Relaxed crystal structures

RaSrO2 (R-3m), relaxed in r2SCAN:
{"group": "R-3m", "cell": {"a": 3.834, "c": 19.019}, "sites": [["Ra", "3a", 0, 0, 0], ["Sr", "3b", 0, 0, 0.5], ["O", "6c", 0, 0, 0.2424]]}
